Relaxed structures from a DFT study of an adlayer of CH3 on Co/Si-terminated CoSi(100)

They can include metastable forms and reference structures, such as a clean host or a free molecule. Learned potentials proposed many of the starting structures, and made any amorphous part.

A slab (CCo48H3Si48), relaxed in rev-vdW-DF2 with the first 48 atoms held:
100
Lattice="12.4992 0 0 -3.1248 9.3744 0 0 0 25" pbc="T T F"
Co 0 2.219 6
Co 6.25 2.219 6
Co 3.125 5.344 6
Co 9.374 5.344 6
Co 0 8.469 6
Co 6.25 8.469 6
Si 0.983 0 6.055
Si 7.232 0 6.055
Si 4.107 3.125 6.055
Si 10.357 3.125 6.055
Si 0.983 6.25 6.055
Si 7.232 6.25 6.055
Si 4.687 0.58 6.874
Si 10.937 0.58 6.874
Co 2.468 1.562 6.929
Co 8.718 1.562 6.929
Si 1.562 3.704 6.874
Si 7.812 3.704 6.874
Co -0.657 4.687 6.929
Co 5.593 4.687 6.929
Si -1.562 6.829 6.874
Si 4.687 6.829 6.874
Co 2.468 7.812 6.929
Co 8.718 7.812 6.929
Co 4.687 2.468 8.21
Co 10.937 2.468 8.21
Co 1.562 5.593 8.21
Co 7.812 5.593 8.21
Co -1.562 8.718 8.21
Co 4.687 8.718 8.21
Si 0.58 1.562 8.264
Si 6.829 1.562 8.264
Si 3.704 4.687 8.264
Si 9.954 4.687 8.264
Si 0.58 7.812 8.264
Si 6.829 7.812 8.264
Co 5.344 0 9.139
Co 11.594 0 9.139
Si 3.125 0.983 9.084
Si 9.374 0.983 9.084
Co 2.219 3.125 9.139
Co 8.469 3.125 9.139
Si 0 4.107 9.084
Si 6.25 4.107 9.084
Co -0.906 6.25 9.139
Co 5.344 6.25 9.139
Si 3.125 7.232 9.084
Si 9.374 7.232 9.084
Co 0.012 2.212 10.428
Co 6.261 2.218 10.428
Co 3.137 5.341 10.425
Co 9.391 5.349 10.431
Co 0.016 8.467 10.418
Co 6.259 8.467 10.424
Si 7.231 0.003 10.491
Si 4.108 3.123 10.494
Si 10.359 3.121 10.491
Si 0.984 6.247 10.492
Si 7.238 6.25 10.492
Si -2.145 9.369 10.492
Si 4.692 0.57 11.302
Si 10.953 0.57 11.318
Co 2.482 1.534 11.31
Co 8.732 1.544 11.31
Si 1.571 3.69 11.302
Si 7.82 3.698 11.305
Co -0.637 4.653 11.309
Co 5.609 4.664 11.309
Si -1.546 6.812 11.3
Si 4.689 6.821 11.299
Co 2.485 7.786 11.31
Co 8.74 7.78 11.362
Co 4.73 2.487 12.612
Co 10.975 2.505 12.612
Co 1.616 5.61 12.606
Co 7.862 5.607 12.606
Co -1.523 8.719 12.589
Co 4.726 8.75 12.61
Si 0.596 1.528 12.845
Si 6.856 1.552 12.844
Si 3.738 4.667 12.843
Si 0.606 7.8 12.839
Si 6.833 7.794 12.765
Si 9.979 4.689 12.862
Co 2.211 3.065 13.406
Co 8.46 3.079 13.417
Co -0.88 6.188 13.389
Co 5.336 6.204 13.404
Co 2.211 9.323 13.406
Si 3.211 0.932 13.464
Si 9.459 0.961 13.463
Si 0.104 4.061 13.461
Si 6.343 4.08 13.469
Si 3.224 7.196 13.468
Co 8.433 9.33 13.452
Si 9.504 7.179 13.584
C 8.901 7.914 15.267
H 8.466 8.979 15.258
H 8.116 7.3 15.729
H 9.775 7.999 15.928

A slab (CCo48H3Si48), relaxed in rev-vdW-DF2 with the first 48 atoms held:
100
Lattice="12.4992 0 0 -3.1248 9.3744 0 0 0 25" pbc="T T F"
Co 0 2.219 6
Co 6.25 2.219 6
Co 3.125 5.344 6
Co 9.374 5.344 6
Co 0 8.469 6
Co 6.25 8.469 6
Si 0.983 0 6.055
Si 7.232 0 6.055
Si 4.107 3.125 6.055
Si 10.357 3.125 6.055
Si 0.983 6.25 6.055
Si 7.232 6.25 6.055
Si 4.687 0.58 6.874
Si 10.937 0.58 6.874
Co 2.468 1.562 6.929
Co 8.718 1.562 6.929
Si 1.562 3.704 6.874
Si 7.812 3.704 6.874
Co -0.657 4.687 6.929
Co 5.593 4.687 6.929
Si -1.562 6.829 6.874
Si 4.687 6.829 6.874
Co 2.468 7.812 6.929
Co 8.718 7.812 6.929
Co 4.687 2.468 8.21
Co 10.937 2.468 8.21
Co 1.562 5.593 8.21
Co 7.812 5.593 8.21
Co -1.562 8.718 8.21
Co 4.687 8.718 8.21
Si 0.58 1.562 8.264
Si 6.829 1.562 8.264
Si 3.704 4.687 8.264
Si 9.954 4.687 8.264
Si 0.58 7.812 8.264
Si 6.829 7.812 8.264
Co 5.344 0 9.139
Co 11.594 0 9.139
Si 3.125 0.983 9.084
Si 9.374 0.983 9.084
Co 2.219 3.125 9.139
Co 8.469 3.125 9.139
Si 0 4.107 9.084
Si 6.25 4.107 9.084
Co -0.906 6.25 9.139
Co 5.344 6.25 9.139
Si 3.125 7.232 9.084
Si 9.374 7.232 9.084
Co 0.013 2.217 10.428
Co 6.264 2.216 10.421
Co 3.138 5.348 10.424
Co 9.384 5.34 10.426
Co 0.009 8.466 10.416
Co 6.263 8.467 10.427
Si 0.984 0 10.499
Si 7.234 0.003 10.487
Si 4.109 3.121 10.482
Si 10.357 3.123 10.494
Si 0.987 6.247 10.49
Si 7.234 6.248 10.494
Si 4.689 0.561 11.324
Si 10.943 0.572 11.305
Co 2.482 1.531 11.322
Co 8.731 1.536 11.313
Si 1.571 3.697 11.299
Si 7.814 3.693 11.304
Co -0.641 4.663 11.308
Co 5.607 4.663 11.302
Si -1.56 6.823 11.301
Si 4.697 6.82 11.304
Co 2.483 7.8 11.33
Co 8.739 7.787 11.312
Co 4.718 2.474 12.577
Co 10.982 2.49 12.613
Co 1.612 5.611 12.61
Co 7.856 5.611 12.613
Co -1.498 8.747 12.62
Co 4.731 8.741 12.605
Si 6.841 1.527 12.844
Si 9.979 4.667 12.843
Si 0.597 7.776 12.779
Si 6.86 7.797 12.839
Si 0.61 1.546 12.858
Si 3.746 4.662 12.852
Co 2.214 3.084 13.392
Co 8.45 3.07 13.408
Co -0.915 6.195 13.405
Co 5.345 6.197 13.402
Co 8.462 9.323 13.409
Si 9.468 0.947 13.472
Si 0.096 4.072 13.461
Si 6.328 4.054 13.464
Si 3.237 7.177 13.484
Si 9.477 7.2 13.47
Co 2.225 9.261 13.479
Si 3.212 0.968 13.578
C 4.083 0.452 15.237
H 2.025 9.358 15.216
H 4.238 1.361 15.835
H 0.36 9.082 15.78

A slab (CCo48H3Si48), relaxed in rev-vdW-DF2 with the first 48 atoms held:
100
Lattice="12.4992 0 0 -3.1248 9.3744 0 0 0 25" pbc="T T F"
Co 0 2.219 6
Co 6.25 2.219 6
Co 3.125 5.344 6
Co 9.374 5.344 6
Co 0 8.469 6
Co 6.25 8.469 6
Si 0.983 0 6.055
Si 7.232 0 6.055
Si 4.107 3.125 6.055
Si 10.357 3.125 6.055
Si 0.983 6.25 6.055
Si 7.232 6.25 6.055
Si 4.687 0.58 6.874
Si 10.937 0.58 6.874
Co 2.468 1.562 6.929
Co 8.718 1.562 6.929
Si 1.562 3.704 6.874
Si 7.812 3.704 6.874
Co -0.657 4.687 6.929
Co 5.593 4.687 6.929
Si -1.562 6.829 6.874
Si 4.687 6.829 6.874
Co 2.468 7.812 6.929
Co 8.718 7.812 6.929
Co 4.687 2.468 8.21
Co 10.937 2.468 8.21
Co 1.562 5.593 8.21
Co 7.812 5.593 8.21
Co -1.562 8.718 8.21
Co 4.687 8.718 8.21
Si 0.58 1.562 8.264
Si 6.829 1.562 8.264
Si 3.704 4.687 8.264
Si 9.954 4.687 8.264
Si 0.58 7.812 8.264
Si 6.829 7.812 8.264
Co 5.344 0 9.139
Co 11.594 0 9.139
Si 3.125 0.983 9.084
Si 9.374 0.983 9.084
Co 2.219 3.125 9.139
Co 8.469 3.125 9.139
Si 0 4.107 9.084
Si 6.25 4.107 9.084
Co -0.906 6.25 9.139
Co 5.344 6.25 9.139
Si 3.125 7.232 9.084
Si 9.374 7.232 9.084
Co 0.009 2.217 10.423
Co 6.266 2.217 10.418
Co 3.137 5.338 10.427
Co 9.386 5.343 10.428
Co 0.016 8.474 10.431
Co 6.262 8.465 10.425
Si 0.989 0.001 10.492
Si 4.105 3.12 10.492
Si 10.356 3.128 10.491
Si 0.984 6.245 10.491
Si 7.232 6.248 10.494
Si 4.108 9.372 10.492
Si 4.704 0.563 11.3
Si 10.939 0.572 11.299
Co 8.734 1.537 11.31
Si 1.579 3.695 11.319
Si 7.817 3.695 11.302
Co -0.642 4.669 11.309
Co 5.607 4.659 11.31
Si -1.555 6.823 11.305
Si 4.696 6.815 11.302
Co 2.487 7.778 11.308
Co 8.734 7.789 11.309
Co 2.491 1.531 11.362
Co 4.727 2.47 12.588
Co 10.977 2.5 12.61
Co 1.601 5.63 12.611
Co 7.855 5.612 12.613
Co -1.512 8.733 12.607
Co 4.741 8.735 12.607
Si 0.584 1.544 12.765
Si 6.856 1.55 12.839
Si 3.721 4.653 12.844
Si 9.981 4.677 12.844
Si 6.862 7.792 12.843
Si 0.605 7.814 12.862
Co 8.461 3.073 13.406
Co -0.914 6.204 13.417
Co 5.335 6.19 13.406
Co 2.244 9.314 13.389
Co 8.461 9.329 13.404
Si 9.474 0.947 13.468
Co 2.184 3.081 13.452
Si 0.085 4.085 13.463
Si 6.336 4.057 13.464
Si 3.228 7.186 13.461
Si 9.468 7.205 13.469
Si 3.254 0.929 13.584
C 2.653 1.673 15.265
H 2.218 2.738 15.255
H 1.869 1.06 15.732
H 3.529 1.761 15.924

A slab (CCo48H3Si48), relaxed in rev-vdW-DF2 with the first 48 atoms held:
100
Lattice="12.4992 0 0 -3.1248 9.3744 0 0 0 25" pbc="T T F"
Co 0 2.219 6
Co 6.25 2.219 6
Co 3.125 5.344 6
Co 9.374 5.344 6
Co 0 8.469 6
Co 6.25 8.469 6
Si 0.983 0 6.055
Si 7.232 0 6.055
Si 4.107 3.125 6.055
Si 10.357 3.125 6.055
Si 0.983 6.25 6.055
Si 7.232 6.25 6.055
Si 4.687 0.58 6.874
Si 10.937 0.58 6.874
Co 2.468 1.562 6.929
Co 8.718 1.562 6.929
Si 1.562 3.704 6.874
Si 7.812 3.704 6.874
Co -0.657 4.687 6.929
Co 5.593 4.687 6.929
Si -1.562 6.829 6.874
Si 4.687 6.829 6.874
Co 2.468 7.812 6.929
Co 8.718 7.812 6.929
Co 4.687 2.468 8.21
Co 10.937 2.468 8.21
Co 1.562 5.593 8.21
Co 7.812 5.593 8.21
Co -1.562 8.718 8.21
Co 4.687 8.718 8.21
Si 0.58 1.562 8.264
Si 6.829 1.562 8.264
Si 3.704 4.687 8.264
Si 9.954 4.687 8.264
Si 0.58 7.812 8.264
Si 6.829 7.812 8.264
Co 5.344 0 9.139
Co 11.594 0 9.139
Si 3.125 0.983 9.084
Si 9.374 0.983 9.084
Co 2.219 3.125 9.139
Co 8.469 3.125 9.139
Si 0 4.107 9.084
Si 6.25 4.107 9.084
Co -0.906 6.25 9.139
Co 5.344 6.25 9.139
Si 3.125 7.232 9.084
Si 9.374 7.232 9.084
Co 0.012 2.218 10.428
Co 6.261 2.212 10.428
Co 3.141 5.349 10.431
Co 9.386 5.34 10.425
Co 0.01 8.467 10.423
Co 6.266 8.467 10.418
Si 0.982 0.003 10.491
Si 4.109 3.12 10.491
Si 10.357 3.123 10.494
Si 7.233 6.247 10.492
Si 0.989 6.25 10.492
Si 4.105 9.369 10.492
Si 4.704 0.569 11.319
Si 10.942 0.57 11.302
Co 2.483 1.544 11.31
Co 8.732 1.534 11.31
Si 1.57 3.698 11.305
Si 7.821 3.69 11.302
Co -0.64 4.664 11.309
Co 5.612 4.652 11.308
Si -1.56 6.821 11.299
Si 4.704 6.812 11.3
Co 8.735 7.786 11.31
Co 2.491 7.78 11.362
Co 4.726 2.505 12.612
Co 10.979 2.487 12.613
Co 1.613 5.607 12.606
Co 7.866 5.61 12.606
Co -1.523 8.75 12.61
Co 4.727 8.719 12.589
Si 6.845 1.527 12.845
Si 0.606 1.552 12.844
Si 9.987 4.666 12.843
Si 0.584 7.793 12.765
Si 6.856 7.799 12.839
Si 3.73 4.689 12.862
Co 2.21 3.078 13.417
Co 8.46 3.065 13.406
Co -0.913 6.203 13.404
Co 5.37 6.188 13.389
Co 8.461 9.322 13.406
Si 9.461 0.932 13.464
Si 3.21 0.96 13.464
Si 0.094 4.08 13.469
Si 6.354 4.06 13.461
Si 9.474 7.196 13.468
Co 2.184 9.329 13.453
Si 3.255 7.176 13.583
C 2.651 7.906 15.267
H 2.22 8.972 15.261
H 1.865 7.292 15.728
H 3.526 7.988 15.928

A slab (CCo48H3Si48), relaxed in rev-vdW-DF2 with the first 48 atoms held:
100
Lattice="12.4992 0 0 -3.1248 9.3744 0 0 0 25" pbc="T T F"
Co 0 2.219 6
Co 6.25 2.219 6
Co 3.125 5.344 6
Co 9.374 5.344 6
Co 0 8.469 6
Co 6.25 8.469 6
Si 0.983 0 6.055
Si 7.232 0 6.055
Si 4.107 3.125 6.055
Si 10.357 3.125 6.055
Si 0.983 6.25 6.055
Si 7.232 6.25 6.055
Si 4.687 0.58 6.874
Si 10.937 0.58 6.874
Co 2.468 1.562 6.929
Co 8.718 1.562 6.929
Si 1.562 3.704 6.874
Si 7.812 3.704 6.874
Co -0.657 4.687 6.929
Co 5.593 4.687 6.929
Si -1.562 6.829 6.874
Si 4.687 6.829 6.874
Co 2.468 7.812 6.929
Co 8.718 7.812 6.929
Co 4.687 2.468 8.21
Co 10.937 2.468 8.21
Co 1.562 5.593 8.21
Co 7.812 5.593 8.21
Co -1.562 8.718 8.21
Co 4.687 8.718 8.21
Si 0.58 1.562 8.264
Si 6.829 1.562 8.264
Si 3.704 4.687 8.264
Si 9.954 4.687 8.264
Si 0.58 7.812 8.264
Si 6.829 7.812 8.264
Co 5.344 0 9.139
Co 11.594 0 9.139
Si 3.125 0.983 9.084
Si 9.374 0.983 9.084
Co 2.219 3.125 9.139
Co 8.469 3.125 9.139
Si 0 4.107 9.084
Si 6.25 4.107 9.084
Co -0.906 6.25 9.139
Co 5.344 6.25 9.139
Si 3.125 7.232 9.084
Si 9.374 7.232 9.084
Co 0.013 2.216 10.428
Co 6.261 2.227 10.427
Co 3.139 5.341 10.422
Co 9.389 5.341 10.424
Co 0.013 8.465 10.429
Co 6.264 8.465 10.426
Si 7.234 0 10.481
Si 4.109 3.127 10.496
Si 10.359 3.124 10.494
Si 0.985 6.244 10.496
Si 7.232 6.248 10.489
Si -2.141 9.371 10.493
Si 4.695 0.567 11.305
Si 10.944 0.566 11.306
Co 2.485 1.535 11.313
Co 8.732 1.538 11.304
Si 1.572 3.695 11.304
Si 7.819 3.694 11.307
Co -0.633 4.66 11.313
Co 5.603 4.685 11.333
Si -1.555 6.817 11.306
Si 4.706 6.816 11.317
Co 2.483 7.784 11.308
Co 8.734 7.783 11.309
Co 4.734 2.48 12.612
Co 10.981 2.486 12.612
Co 1.631 5.617 12.624
Co 7.859 5.609 12.6
Co -1.519 8.735 12.612
Co 4.723 8.739 12.586
Si 0.603 1.536 12.842
Si 6.862 1.545 12.844
Si 3.752 4.66 12.849
Si 9.985 4.668 12.839
Si 0.607 7.794 12.843
Si 6.84 7.77 12.831
Co 2.216 3.07 13.404
Co 8.464 3.069 13.409
Co -0.911 6.194 13.411
Co 2.223 9.315 13.416
Co 8.446 9.312 13.412
Si 3.223 0.939 13.473
Si 9.462 0.933 13.467
Si 0.103 4.071 13.473
Si 6.348 4.066 13.492
Si 3.23 7.202 13.457
Si 9.463 7.188 13.472
Co 5.355 6.153 13.558
C 5.461 6.528 15.518
H 5.247 7.585 15.726
H 6.487 6.292 15.836
H 4.755 5.894 16.073

A slab (C4Co48H12Si48), relaxed in rev-vdW-DF2 with the first 48 atoms held:
112
Lattice="12.4992 0 0 -3.1248 9.3744 0 0 0 25" pbc="T T F"
Co 0 2.219 6
Co 6.25 2.219 6
Co 3.125 5.344 6
Co 9.374 5.344 6
Co 0 8.469 6
Co 6.25 8.469 6
Si 0.983 0 6.055
Si 7.232 0 6.055
Si 4.107 3.125 6.055
Si 10.357 3.125 6.055
Si 0.983 6.25 6.055
Si 7.232 6.25 6.055
Si 4.687 0.58 6.874
Si 10.937 0.58 6.874
Co 2.468 1.562 6.929
Co 8.718 1.562 6.929
Si 1.562 3.704 6.874
Si 7.812 3.704 6.874
Co -0.657 4.687 6.929
Co 5.593 4.687 6.929
Si -1.562 6.829 6.874
Si 4.687 6.829 6.874
Co 2.468 7.812 6.929
Co 8.718 7.812 6.929
Co 4.687 2.468 8.21
Co 10.937 2.468 8.21
Co 1.562 5.593 8.21
Co 7.812 5.593 8.21
Co -1.562 8.718 8.21
Co 4.687 8.718 8.21
Si 0.58 1.562 8.264
Si 6.829 1.562 8.264
Si 3.704 4.687 8.264
Si 9.954 4.687 8.264
Si 0.58 7.812 8.264
Si 6.829 7.812 8.264
Co 5.344 0 9.139
Co 11.594 0 9.139
Si 3.125 0.983 9.084
Si 9.374 0.983 9.084
Co 2.219 3.125 9.139
Co 8.469 3.125 9.139
Si 0 4.107 9.084
Si 6.25 4.107 9.084
Co -0.906 6.25 9.139
Co 5.344 6.25 9.139
Si 3.125 7.232 9.084
Si 9.374 7.232 9.084
Co 0.014 2.222 10.425
Co 6.263 2.216 10.416
Co 3.142 5.348 10.417
Co 9.39 5.353 10.424
Co 0.017 8.473 10.416
Co 6.265 8.47 10.415
Si 4.102 3.115 10.492
Si 10.363 3.126 10.486
Si 0.986 6.241 10.488
Si 7.236 6.252 10.49
Si -2.139 9.372 10.485
Si 4.102 9.371 10.491
Si 4.709 0.556 11.316
Si 10.95 0.569 11.322
Co 8.728 1.538 11.304
Si 1.588 3.682 11.322
Si 7.815 3.69 11.299
Co 5.607 4.649 11.3
Si -1.54 6.812 11.319
Si 4.693 6.801 11.298
Co 2.493 1.521 11.353
Co -0.633 4.653 11.35
Co 2.491 7.765 11.352
Co 8.736 7.784 11.358
Co 4.724 2.48 12.585
Co 10.966 2.508 12.591
Co 1.602 5.602 12.571
Co 7.858 5.606 12.592
Co -1.537 8.74 12.57
Co 4.724 8.718 12.577
Si 0.564 1.55 12.78
Si 9.961 4.694 12.79
Si 0.563 7.804 12.783
Si 6.833 7.804 12.773
Si 6.845 1.54 12.854
Si 3.708 4.678 12.873
Co 2.223 3.05 13.418
Co 8.46 3.071 13.403
Si 6.344 4.055 13.449
Co -0.89 6.192 13.428
Co 5.364 6.18 13.379
Co 2.23 9.305 13.407
Si 9.456 0.953 13.454
Co 8.439 9.332 13.457
Si 3.249 0.92 13.593
Si 0.134 4.064 13.598
Si 3.25 7.164 13.587
Si 9.511 7.199 13.588
H 2.226 2.737 15.22
H -0.927 5.872 15.222
H 2.259 9.013 15.206
C 2.641 1.66 15.269
C -0.493 4.801 15.269
C 2.656 7.929 15.259
C 8.852 7.888 15.271
H 8.386 8.938 15.267
H 1.831 1.08 15.734
H -1.297 4.206 15.726
H 8.069 7.247 15.7
H 1.841 7.361 15.731
H 3.504 1.748 15.946
H 3.523 8.008 15.93
H 0.365 4.895 15.951
H 9.708 7.977 15.957

A slab (C4Co48H12Si48), relaxed in rev-vdW-DF2 with the first 48 atoms held:
112
Lattice="12.4992 0 0 -3.1248 9.3744 0 0 0 25" pbc="T T F"
Co 0 2.219 6
Co 6.25 2.219 6
Co 3.125 5.344 6
Co 9.374 5.344 6
Co 0 8.469 6
Co 6.25 8.469 6
Si 0.983 0 6.055
Si 7.232 0 6.055
Si 4.107 3.125 6.055
Si 10.357 3.125 6.055
Si 0.983 6.25 6.055
Si 7.232 6.25 6.055
Si 4.687 0.58 6.874
Si 10.937 0.58 6.874
Co 2.468 1.562 6.929
Co 8.718 1.562 6.929
Si 1.562 3.704 6.874
Si 7.812 3.704 6.874
Co -0.657 4.687 6.929
Co 5.593 4.687 6.929
Si -1.562 6.829 6.874
Si 4.687 6.829 6.874
Co 2.468 7.812 6.929
Co 8.718 7.812 6.929
Co 4.687 2.468 8.21
Co 10.937 2.468 8.21
Co 1.562 5.593 8.21
Co 7.812 5.593 8.21
Co -1.562 8.718 8.21
Co 4.687 8.718 8.21
Si 0.58 1.562 8.264
Si 6.829 1.562 8.264
Si 3.704 4.687 8.264
Si 9.954 4.687 8.264
Si 0.58 7.812 8.264
Si 6.829 7.812 8.264
Co 5.344 0 9.139
Co 11.594 0 9.139
Si 3.125 0.983 9.084
Si 9.374 0.983 9.084
Co 2.219 3.125 9.139
Co 8.469 3.125 9.139
Si 0 4.107 9.084
Si 6.25 4.107 9.084
Co -0.906 6.25 9.139
Co 5.344 6.25 9.139
Si 3.125 7.232 9.084
Si 9.374 7.232 9.084
Co 0.018 2.224 10.42
Co 6.261 2.216 10.424
Co 9.389 5.346 10.424
Co 3.145 5.352 10.418
Co 0.014 8.466 10.415
Co 6.269 8.479 10.417
Si 4.107 3.123 10.487
Si 10.36 3.117 10.49
Si 0.984 6.243 10.489
Si 7.239 6.252 10.485
Si -2.146 9.37 10.487
Si 4.11 9.373 10.488
Si 4.7 0.565 11.314
Si 10.963 0.563 11.32
Co 2.483 1.532 11.302
Si 1.575 3.679 11.303
Si 7.83 3.691 11.32
Co 5.609 4.659 11.302
Si -1.545 6.805 11.315
Si 4.697 6.809 11.298
Co 8.735 1.53 11.361
Co -0.635 4.644 11.351
Co 2.483 7.774 11.357
Co 8.742 7.776 11.35
Co 4.721 2.511 12.599
Co 10.967 2.485 12.58
Co 1.607 5.576 12.57
Co 7.851 5.633 12.587
Co -1.531 8.741 12.577
Co 4.717 8.714 12.571
Si 6.823 1.536 12.771
Si 9.944 4.673 12.784
Si 0.571 7.785 12.768
Si 6.826 7.825 12.788
Si 0.581 1.562 12.875
Si 3.723 4.699 12.872
Si 3.207 0.933 13.445
Co 2.239 3.055 13.395
Si 6.348 4.083 13.45
Co -0.889 6.183 13.417
Co 5.366 6.192 13.388
Co 2.193 9.326 13.442
Co 8.476 9.314 13.418
Co 8.438 3.075 13.455
Si 9.5 0.934 13.582
Si 0.123 4.044 13.585
Si 3.248 7.175 13.574
Si 9.507 7.186 13.597
H -0.891 5.874 15.214
H 8.474 8.993 15.225
C 8.848 1.627 15.268
H 8.406 2.687 15.267
C -0.488 4.791 15.26
C 2.61 7.879 15.26
C 8.901 7.921 15.275
H 2.188 8.947 15.259
H 8.051 1.002 15.698
H -1.304 4.216 15.719
H 1.806 7.266 15.693
H 8.1 7.33 15.739
H 0.373 4.864 15.94
H 3.469 7.935 15.945
H 9.766 8.017 15.948
H 9.704 1.696 15.954

A slab (C4Co48H12Si48), relaxed in rev-vdW-DF2 with the first 48 atoms held:
112
Lattice="12.4992 0 0 -3.1248 9.3744 0 0 0 25" pbc="T T F"
Co 0 2.219 6
Co 6.25 2.219 6
Co 3.125 5.344 6
Co 9.374 5.344 6
Co 0 8.469 6
Co 6.25 8.469 6
Si 0.983 0 6.055
Si 7.232 0 6.055
Si 4.107 3.125 6.055
Si 10.357 3.125 6.055
Si 0.983 6.25 6.055
Si 7.232 6.25 6.055
Si 4.687 0.58 6.874
Si 10.937 0.58 6.874
Co 2.468 1.562 6.929
Co 8.718 1.562 6.929
Si 1.562 3.704 6.874
Si 7.812 3.704 6.874
Co -0.657 4.687 6.929
Co 5.593 4.687 6.929
Si -1.562 6.829 6.874
Si 4.687 6.829 6.874
Co 2.468 7.812 6.929
Co 8.718 7.812 6.929
Co 4.687 2.468 8.21
Co 10.937 2.468 8.21
Co 1.562 5.593 8.21
Co 7.812 5.593 8.21
Co -1.562 8.718 8.21
Co 4.687 8.718 8.21
Si 0.58 1.562 8.264
Si 6.829 1.562 8.264
Si 3.704 4.687 8.264
Si 9.954 4.687 8.264
Si 0.58 7.812 8.264
Si 6.829 7.812 8.264
Co 5.344 0 9.139
Co 11.594 0 9.139
Si 3.125 0.983 9.084
Si 9.374 0.983 9.084
Co 2.219 3.125 9.139
Co 8.469 3.125 9.139
Si 0 4.107 9.084
Si 6.25 4.107 9.084
Co -0.906 6.25 9.139
Co 5.344 6.25 9.139
Si 3.125 7.232 9.084
Si 9.374 7.232 9.084
Co 0.013 2.218 10.417
Co 6.263 2.218 10.417
Co 3.14 5.346 10.425
Co 9.389 5.346 10.425
Co 0.021 8.478 10.416
Co 6.271 8.478 10.416
Si 4.103 3.12 10.489
Si 10.353 3.12 10.489
Si 0.988 6.246 10.489
Si 7.238 6.246 10.489
Si -2.139 9.373 10.486
Si 4.11 9.373 10.486
Si 4.707 0.561 11.315
Si 10.956 0.561 11.315
Si 1.583 3.691 11.323
Si 7.833 3.691 11.323
Co -0.641 4.657 11.302
Co 5.609 4.657 11.302
Si -1.554 6.803 11.3
Si 4.696 6.803 11.3
Co 2.489 7.773 11.348
Co 8.739 7.773 11.348
Co 2.487 1.527 11.361
Co 8.736 1.527 11.361
Co 4.709 2.496 12.586
Co 10.959 2.496 12.586
Co 1.605 5.625 12.594
Co 7.854 5.625 12.594
Co -1.522 8.708 12.564
Co 4.728 8.707 12.564
Si 0.568 1.543 12.766
Si 6.818 1.543 12.766
Si 0.581 7.82 12.793
Si 6.831 7.82 12.793
Si 3.713 4.68 12.87
Si 9.962 4.679 12.869
Co 2.183 3.072 13.448
Co 8.432 3.072 13.448
Si 0.087 4.068 13.449
Si 6.337 4.068 13.449
Co -0.886 6.182 13.389
Co 5.364 6.182 13.389
Co 2.24 9.318 13.418
Co 8.49 9.318 13.418
Si 3.248 0.928 13.583
Si 9.498 0.928 13.584
Si 3.257 7.181 13.59
Si 9.507 7.181 13.59
H 2.236 9.009 15.214
H 8.484 9.01 15.213
C 2.613 1.623 15.272
C 8.863 1.622 15.272
H 2.176 2.684 15.265
H 8.426 2.683 15.266
C 2.649 7.929 15.264
C 8.898 7.93 15.264
H 1.818 1.003 15.71
H 8.068 1.002 15.71
H 1.839 7.347 15.727
H 8.089 7.348 15.727
H 3.511 8.012 15.942
H 9.76 8.014 15.941
H 3.474 1.698 15.953
H 9.724 1.697 15.954

A slab (C4Co48H12Si48), relaxed in rev-vdW-DF2 with the first 48 atoms held:
112
Lattice="12.4992 0 0 -3.1248 9.3744 0 0 0 25" pbc="T T F"
Co 0 2.219 6
Co 6.25 2.219 6
Co 3.125 5.344 6
Co 9.374 5.344 6
Co 0 8.469 6
Co 6.25 8.469 6
Si 0.983 0 6.055
Si 7.232 0 6.055
Si 4.107 3.125 6.055
Si 10.357 3.125 6.055
Si 0.983 6.25 6.055
Si 7.232 6.25 6.055
Si 4.687 0.58 6.874
Si 10.937 0.58 6.874
Co 2.468 1.562 6.929
Co 8.718 1.562 6.929
Si 1.562 3.704 6.874
Si 7.812 3.704 6.874
Co -0.657 4.687 6.929
Co 5.593 4.687 6.929
Si -1.562 6.829 6.874
Si 4.687 6.829 6.874
Co 2.468 7.812 6.929
Co 8.718 7.812 6.929
Co 4.687 2.468 8.21
Co 10.937 2.468 8.21
Co 1.562 5.593 8.21
Co 7.812 5.593 8.21
Co -1.562 8.718 8.21
Co 4.687 8.718 8.21
Si 0.58 1.562 8.264
Si 6.829 1.562 8.264
Si 3.704 4.687 8.264
Si 9.954 4.687 8.264
Si 0.58 7.812 8.264
Si 6.829 7.812 8.264
Co 5.344 0 9.139
Co 11.594 0 9.139
Si 3.125 0.983 9.084
Si 9.374 0.983 9.084
Co 2.219 3.125 9.139
Co 8.469 3.125 9.139
Si 0 4.107 9.084
Si 6.25 4.107 9.084
Co -0.906 6.25 9.139
Co 5.344 6.25 9.139
Si 3.125 7.232 9.084
Si 9.374 7.232 9.084
Co 0.012 2.22 10.425
Co 6.266 2.226 10.412
Co 3.139 5.341 10.406
Co 9.391 5.354 10.426
Co 0.019 8.472 10.42
Co 6.262 8.469 10.418
Si 7.232 0 10.479
Si 4.105 3.116 10.489
Si 10.365 3.127 10.487
Si 0.981 6.242 10.495
Si 7.238 6.256 10.483
Si -2.141 9.366 10.491
Si 4.7 0.555 11.297
Si 10.946 0.568 11.322
Co 8.728 1.544 11.296
Si 1.58 3.683 11.316
Si 7.815 3.694 11.301
Co 5.598 4.675 11.324
Si -1.533 6.813 11.322
Si 4.681 6.807 11.319
Co 2.48 7.771 11.313
Co 2.49 1.517 11.352
Co -0.627 4.652 11.355
Co 8.733 7.781 11.364
Co 4.732 2.458 12.579
Co 10.965 2.506 12.593
Co 1.618 5.615 12.585
Co 7.846 5.609 12.589
Co -1.531 8.73 12.581
Co 4.715 8.727 12.568
Si 0.562 1.548 12.785
Si 3.712 4.639 12.791
Si 9.955 4.694 12.785
Si 6.818 7.785 12.773
Si 6.865 1.545 12.854
Si 0.586 7.804 12.892
Co 2.228 3.051 13.412
Co 8.464 3.077 13.402
Co -0.9 6.186 13.428
Co 2.241 9.311 13.374
Si 9.448 0.954 13.453
Si 6.347 4.045 13.469
Co 5.349 6.14 13.474
Co 8.429 9.329 13.456
Si 3.247 0.91 13.576
Si 0.138 4.062 13.6
Si 3.203 7.19 13.554
Si 9.502 7.195 13.586
H 2.25 2.738 15.207
H -0.915 5.867 15.226
H 5.135 6.221 15.208
C 4.065 6.686 15.225
C 2.66 1.658 15.257
C -0.485 4.795 15.274
C 8.845 7.89 15.268
H 8.383 8.943 15.264
H 1.853 1.08 15.729
H -1.289 4.2 15.73
H 8.063 7.251 15.7
H 3.467 5.935 15.761
H 4.207 7.596 15.824
H 3.528 1.744 15.926
H 0.373 4.891 15.956
H 9.703 7.978 15.951
